Relaxed structures: Sb3Co on amorphous HfSiO4

The learned potential PET-MAD made the oxide and the electrode by melting and quenching. DFT then relaxed the atoms toward forces of 0.1 eV/Å.

A periodic stack of oxide and electrode (Co12Hf19O76Sb37Si19), relaxed in r2SCAN:
163
Lattice="10.5 0 0 0 10.5 0 0 0 26.9442" pbc="T T T"
O 4.759 3.889 0.196
Si 3.174 4.235 0.211
O 6.736 5.494 0.189
Si 5.896 6.902 0.17
O 2.699 8.463 0.191
Si 6.378 3.916 0.333
Si 2.367 10.052 0.256
O 2.698 5.781 0.478
O 6.855 8.117 0.572
O 10.03 6.144 0.837
O 6.207 0.34 0.918
Si 9.805 10.412 0.887
O 3.469 0.355 1.123
O 0.973 10.429 1.118
Si 3.123 7.208 1.187
O 4.726 6.99 1.309
O 2.629 3.41 1.521
O 9.114 9.191 1.632
O 7.059 3.374 1.692
O 9.524 1.243 1.777
Si 4.884 0.477 1.899
Hf 7.2 9.21 2.165
O 10.388 3.386 2.32
Hf 10.296 5.358 2.614
O 2.393 7.549 2.568
O 4.859 1.763 2.835
Hf 0.782 1.469 2.931
Hf 8.427 2.677 2.88
O 5.095 9.65 2.857
Si 2.715 3.903 3.058
O 1.719 5.137 3.304
O 7.618 0.555 3.372
O 7.073 7.92 3.627
O 4.181 4.228 3.662
O 8.736 4.608 3.768
O 2.304 2.527 3.867
O 1.038 10.305 3.937
O 10.476 6.834 4.038
O 4.358 7.115 4.338
O 9.969 1.911 4.414
Hf 2.211 7.029 4.537
Hf 4.315 2.081 4.74
O 7.31 2.667 4.703
Si 7.243 1.012 4.885
Hf 4.659 9.173 4.853
O 5.741 0.589 5.249
Si 7.095 7.545 5.199
Hf 4.63 5.302 5.342
O 3.31 0.454 5.354
O 6.743 5.942 5.445
Si 9.937 7.156 5.558
O 8.566 7.971 5.705
O 2.983 8.563 5.711
Hf 8.272 4.417 5.758
O 2.767 5.601 5.758
Hf 1.549 10.011 5.762
O 8.344 0.602 5.992
Si 9.667 1.58 6.03
O 4.867 3.431 6.038
O 0.683 8.083 6.001
O 6.057 8.46 6.019
O 9.65 5.726 6.248
O 0.395 0.812 6.712
O 9.264 2.984 6.686
Sb 6.978 4.933 8.566
Sb 4.081 5.292 9.019
Sb 5.128 8.209 9.235
Sb 6.107 1.419 9.337
Sb 3.292 0.497 9.378
Sb 7.976 7.599 9.867
Sb 1.748 8.145 10.13
Sb 8.866 0.438 10.273
Sb 8.622 3.365 10.344
Co 5.761 3.674 10.396
Sb 3.196 3.07 10.873
Sb 10.352 5.851 10.953
Co 3.845 7.05 10.994
Co 4.8 1.13 11.505
Sb 5.916 5.851 11.856
Sb 2.056 0.488 12.182
Co 8.304 6.698 12.225
Sb 4.573 9.137 12.242
Sb 7.126 0.669 12.556
Sb 2.436 5.792 12.601
Co 2.215 8.387 12.617
Sb 5.344 3.2 13.091
Sb 8.62 4.308 13.126
Sb 10.227 8.155 13.195
Co 0.09 5.703 13.586
Sb 7.098 8.389 13.664
Sb 9.786 1.388 14.178
Co 7.498 2.487 14.33
Sb 2.885 1.42 15.017
Sb 2.715 8.7 15.025
Sb 1.758 4.423 15.219
Co 9.95 3.539 15.347
Sb 6.047 1.315 15.944
Sb 9.777 6.195 15.96
Sb 10.009 9.604 16.127
Co 4.297 10.194 16.154
Sb 7.657 4.043 16.355
Co 8.587 1.37 16.468
Sb 6.012 8.517 16.562
Co 1.813 10.428 16.718
Sb 0.393 2.005 17.202
Co 3.119 8.198 17.341
Sb 4.618 6.178 17.725
Sb 1.606 6.148 17.786
Sb 8.084 10.019 18.226
Sb 6.983 2.219 18.48
Sb 3.755 10.49 18.55
Sb 1.183 8.995 18.845
O 9.097 4.394 19.831
Sb 4.046 7.917 19.883
O 8.843 7.072 20.416
O 1.615 2.693 20.595
O 9.713 1.457 20.67
Si 8.291 5.524 20.662
O 6.709 5.357 20.804
Hf 10.281 3.318 21.046
O 7.359 0.673 21.617
O 3.582 4.13 21.567
Si 2.456 3.079 21.931
Si 9.486 7.14 21.943
Si 8.855 1.141 21.998
O 5.76 2.74 21.962
Hf 5.392 4.689 22.182
O 9.117 5.499 22.165
O 0.553 7.388 22.165
Si 6.151 1.301 22.513
O 8.902 2.74 22.589
O 4.971 0.232 22.653
O 1.125 3.889 22.658
O 8.628 8.137 22.862
O 9.498 0.199 23.101
O 2.813 1.948 23.053
O 4.239 5.955 23.374
O 6.155 7.706 23.401
O 1.592 9.836 23.39
O 6.672 4.639 23.749
Hf 1.58 7.819 23.799
Hf 3.42 0.187 23.888
O 6.914 1.635 23.984
O 3.595 8.397 24.028
Si 4.786 7.248 24.132
Si 7.557 8.147 24.089
Hf 7.988 3.47 24.346
Hf 0.131 0.121 24.686
Hf 0.9 3.894 24.656
O 0.099 2.113 24.825
O 1.075 6.045 24.77
O 7.284 9.551 24.833
O 9.512 4.59 25.185
O 8.138 7.093 25.171
O 0.198 8.414 25.15
O 4.743 0.484 25.391
O 2.086 0.142 25.732
O 5.117 7.058 25.708
Hf 6.582 0.617 25.756
O 2.449 3.694 25.845
Hf 9.89 6.571 25.861
O 7.032 2.901 26.142
O 9.344 0.134 26.323

A periodic stack of oxide and electrode (Co12Hf19O76Sb37Si19), relaxed in r2SCAN:
163
Lattice="10.5 0 0 0 10.5 0 0 0 26.8057" pbc="T T T"
Hf 5.767 3.095 0.04
Si 1.912 7.245 0.041
O 4.08 10.324 0.116
O 5.834 6.509 0.189
O 9.096 8.249 0.246
O 9.319 0.696 0.504
O 6.381 9.06 0.48
Si 5.538 10.41 0.818
O 4.234 4.487 0.915
O 1.863 8.647 0.862
Hf 2.43 0.255 1.263
Si 5.911 7.693 1.309
O 9.216 6.008 1.402
O 2.174 6.229 1.42
O 2.99 2.083 1.638
O 0.464 3.781 1.616
O 6.624 3.73 1.77
Hf 2.372 3.994 1.859
O 4.447 7.95 1.895
Si 9.561 0.789 2.123
O 5.522 0.291 2.352
O 7.08 7.461 2.359
O 0.684 0.571 2.495
Hf 9.294 4.167 2.573
Hf 8.921 8.011 2.596
O 9.038 2.188 2.713
O 8.824 9.95 2.658
Hf 2.591 7.7 2.772
O 2.897 9.778 3.074
Si 6.126 4.202 3.256
O 5.299 5.614 3.26
O 0.588 7.954 3.315
O 2.493 4.125 3.776
O 5.338 3.038 4.022
O 7.545 4.516 4.054
O 10.181 5.033 4.068
Hf 5.019 10.011 4.139
O 3.315 6.858 4.378
Hf 1.679 0.376 4.451
Si 4.931 6.635 4.522
O 5.486 8.158 4.523
O 8.947 7.938 4.581
O 1.238 2.17 4.949
Si 0.024 8.131 4.887
O 3.557 0.545 5.158
Si 2.14 3.504 5.249
O 6.146 0.514 5.281
O 0.595 9.548 5.414
Si 10.486 5.381 5.636
Hf 5.13 2.156 5.784
O 5.59 5.9 5.795
O 0.535 6.913 5.796
O 3.439 3.176 6.118
O 1.205 4.473 6.148
Hf 7.244 4.858 6.107
O 9.146 5.184 6.5
O 6.617 3.154 6.631
Sb 1.413 1.759 8.649
Sb 9.909 7.654 8.751
Sb 4.78 8.462 8.852
Sb 6.279 5.627 9.007
Sb 4.583 1.874 9.059
Sb 7.725 9.459 9.129
Sb 1.366 9.554 9.641
Sb 2.626 4.803 9.784
Sb 7.237 2.594 10.145
Co 4.305 6.477 10.303
Co 5.07 3.976 10.461
Co 6.822 7.582 10.563
Co 2.838 2.481 10.705
Co 3.351 8.754 10.892
Sb 0.35 1.694 11.23
Sb 9.163 7.214 11.444
Co 5.321 1.587 11.53
Sb 5.633 9.491 11.667
Sb 9.216 4.261 11.793
Sb 2.266 6.821 11.888
Sb 3.06 0.401 12.081
Sb 5.879 5.891 12.133
Co 6.825 3.558 12.512
Sb 4.065 3.382 12.743
Sb 7.069 1.161 13.342
Sb 0.449 4.648 14.273
Co 5.21 5.001 14.373
Sb 3.043 6.277 14.69
Co 2.755 3.68 14.849
Sb 7.554 4.196 14.756
Sb 2.789 1.096 14.916
Sb 9.249 7.167 15.115
Sb 6.023 7.288 15.328
Sb 1.246 8.969 15.653
Sb 5.501 0.779 15.801
Sb 9.453 0.485 15.927
Co 9.363 4.774 16.386
Sb 4.613 3.62 16.499
Sb 0.843 2.908 16.572
Co 6.553 5.095 16.88
Co 8.081 7.22 17.372
Sb 7.795 2.969 17.616
Sb 0.285 6.57 17.643
Sb 7.374 9.651 17.881
Sb 5.461 7.437 18.052
Sb 0.633 10.31 18.17
Sb 10.063 4.041 18.972
Sb 7.437 5.571 19.175
Sb 9.44 8.324 19.442
O 2.198 2.299 20.256
O 4.846 3.189 20.272
O 4.223 0.572 20.399
O 3.202 8.543 20.486
Si 3.745 2.086 20.615
O 7.519 2.72 21.205
O 2.015 6.1 21.306
Si 3.168 7.229 21.366
O 4.676 6.605 21.475
O 10.037 1.718 21.656
Hf 3.738 9.904 21.915
Hf 1.353 1.973 22.02
Hf 5.863 3.269 21.969
O 8.099 10.091 22.26
O 3.702 2.13 22.362
Hf 8.331 1.524 22.532
O 1.765 10.491 22.453
O 5.599 9.435 22.602
O 1.556 3.88 22.747
O 6.64 5.199 22.711
Si 1.329 5.468 22.652
O 10.313 5.944 22.808
O 2.933 7.986 22.85
O 4.357 4.539 22.902
Si 5.195 5.944 22.861
O 7.627 7.57 23.085
Si 7.127 9.093 23.061
O 6.239 1.743 23.278
Hf 8.499 5.805 23.543
O 8.649 3.677 23.703
O 2.288 5.83 23.962
O 4.772 6.902 24.106
O 3.694 10.276 24.087
O 1.577 1.886 24.211
Hf 3.303 3.485 24.262
Si 3.139 7.206 24.35
Hf 1.64 10.178 24.486
Hf 5.399 0.522 24.643
O 8.584 1.327 24.661
O 7.05 9.638 24.659
O 10.257 9.664 24.775
Si 8.707 2.885 25.127
O 2.201 8.28 25.189
O 4.46 2.191 25.27
O 4.952 4.572 25.423
O 8.661 6.093 25.459
Si 1.121 2.393 25.749
O 10.158 3.028 25.824
Hf 8.733 9.971 25.917
O 7.503 3.394 26.048
O 2.185 3.576 26.005
O 3.317 6.563 26.091
O 1.413 0.88 26.349
O 0.534 6.615 26.283
Si 4.568 5.613 26.605
O 6.276 1.036 26.653
Si 9.479 6.673 26.732

A periodic stack of oxide and electrode (Co12Hf19O76Sb37Si19), relaxed in r2SCAN:
163
Lattice="10.5 0 0 0 10.5 0 0 0 27.5544" pbc="T T T"
O 9.909 3.123 0.094
Hf 2.339 8.849 0.097
O 4.454 9.482 0.113
Si 9.47 8.458 0.361
O 2.601 2.858 0.542
O 6.158 7.245 0.584
O 9.17 10.045 0.627
Hf 8.144 3.727 0.701
O 1.932 0.068 0.831
Hf 0.746 4.019 1.144
O 4.978 1.33 1.175
O 3.259 7.407 1.481
O 7.744 1.671 1.618
O 9.177 7.613 1.698
Si 8.194 0.083 1.794
Hf 5.286 8.47 1.833
Hf 2.854 1.393 1.912
O 9.393 4.685 2.016
O 6.862 9.677 1.972
O 6.483 4.059 2.072
O 1.145 5.948 2.281
O 1.09 2.494 2.511
O 3.866 9.861 2.681
Hf 6.045 2.13 2.842
Si 2.333 6.958 2.758
Hf 9.738 6.394 3.102
O 9.112 0.009 3.173
O 1.68 8.425 3.214
O 4.073 2.495 3.321
O 5.31 7.241 3.441
Hf 6.145 5.325 3.708
Si 2.727 9.578 3.808
O 2.158 0.625 3.888
O 7.869 6.131 3.91
O 2.944 6.258 4.11
O 6.229 0.731 4.15
Hf 0.255 1.737 4.236
O 8.995 2.557 4.385
O 9.404 8.065 4.372
O 6.57 3.472 4.571
Si 9.302 9.671 4.587
O 0.019 5.571 4.925
O 10.488 0.007 5.247
Hf 3.365 2.263 5.204
O 3.331 9.042 5.162
O 1.398 2.84 5.386
Si 7.877 2.981 5.479
O 7.988 9.588 5.545
O 5.973 6.079 5.6
Hf 4.323 7.357 5.556
Hf 7.565 7.506 5.556
O 3.673 4.066 5.755
Hf 2.002 5.151 5.877
Hf 6.203 0.207 6.052
O 5.851 8.585 6.203
O 4.441 1.079 6.276
O 8.556 4.193 6.314
O 7.415 1.775 6.419
Si 9.695 5.35 6.388
O 3.012 6.558 6.753
O 8.825 6.679 6.77
O 0.507 5.019 7.261
Sb 2.66 0.146 8.725
Sb 5.516 2.883 8.914
Sb 9.182 1.816 9.007
Sb 10.353 9.674 9.232
Sb 6.472 0.041 9.292
Sb 2.262 2.983 9.384
Sb 9.026 4.642 10.167
Sb 1.15 6.278 10.356
Co 0.814 1.191 10.5
Co 4.279 1.301 10.51
Sb 4.239 9.051 10.667
Co 7.15 1.972 10.776
Co 0.709 3.751 11.319
Sb 5.601 3.88 11.576
Sb 1.434 9.744 11.936
Sb 9.455 1.843 11.991
Co 9.851 5.957 12.127
Sb 9.382 8.383 12.096
Sb 2.595 2.168 12.253
Co 8.145 3.913 12.437
Sb 5.933 0.693 12.522
Sb 7.254 6.302 12.672
Co 3.679 10.286 12.814
Sb 1.868 5.455 12.931
Sb 3.896 7.939 14.071
Sb 9.721 4.734 14.266
Sb 6.949 2.754 14.36
Co 8.972 7.22 14.41
Sb 7.474 9.334 14.487
Co 6.288 7.138 14.873
Sb 10.098 1.273 15.103
Sb 3 0.144 15.195
Sb 5.285 4.887 15.243
Sb 0.538 8.11 15.393
Co 7.709 0.953 15.961
Sb 2.337 3.79 16.206
Co 2.779 8.389 16.405
Co 0.899 10.308 16.605
Sb 8.051 6.75 16.667
Sb 5.298 8.258 16.88
Sb 5.273 0.903 16.959
Sb 8.66 3.129 17.179
Sb 9.031 9.674 17.346
Sb 1.265 6.172 17.43
Sb 4.741 3.825 17.835
Sb 0.832 2.039 17.941
Sb 2.647 9.97 18.454
Sb 7.512 1.119 18.725
Sb 3.501 7.175 18.811
O 1.126 4.241 20.595
O 9.407 6.104 20.889
O 9.142 3.461 21.037
O 8.145 9.003 21.007
O 3.634 2.874 21.094
Si 10.171 4.701 21.227
Si 2.395 3.827 21.571
O 6.012 0.166 21.679
O 6.649 2.993 21.754
O 8.492 1.065 21.877
Si 7.572 10.219 21.91
Si 8.212 2.65 22.076
O 2.949 5.263 22.113
Hf 8.518 7.402 22.133
Hf 5.112 1.915 22.155
O 1.76 3.002 22.842
O 10.463 4.811 22.798
O 6.832 6.695 22.876
O 2.777 7.811 22.934
Si 2.928 6.263 23.378
O 7.823 9.514 23.405
O 3.028 0.837 23.496
O 8.539 3.049 23.622
O 9.836 7.204 23.6
O 4.236 3.031 23.789
O 6.184 1.434 24.03
Si 2.711 2.375 23.966
Hf 3.172 9.396 24.024
Si 0.015 5.796 24.053
O 4.417 6.103 24.079
Si 6.032 6.186 24.185
O 1.631 5.93 24.369
O 5.038 9.205 24.397
O 6.662 4.651 24.469
Hf 6.601 10.189 24.831
Si 8.196 4.005 24.877
O 9.434 5.043 25.089
O 2.196 2.737 25.444
Hf 5.515 2.913 25.418
O 6.452 7.005 25.511
O 2.425 9.078 25.713
O 7.55 3.085 26.104
O 4.593 1.304 26.185
O 4.266 4.079 26.395
Si 2.719 3.697 26.688
O 6.687 0.062 26.799
O 8.406 7.954 26.786
Si 7.193 6.874 26.97
O 1.678 4.854 27.095
O 7.742 5.396 27.27
Si 5.203 0.401 27.387
O 0.498 8.206 27.515
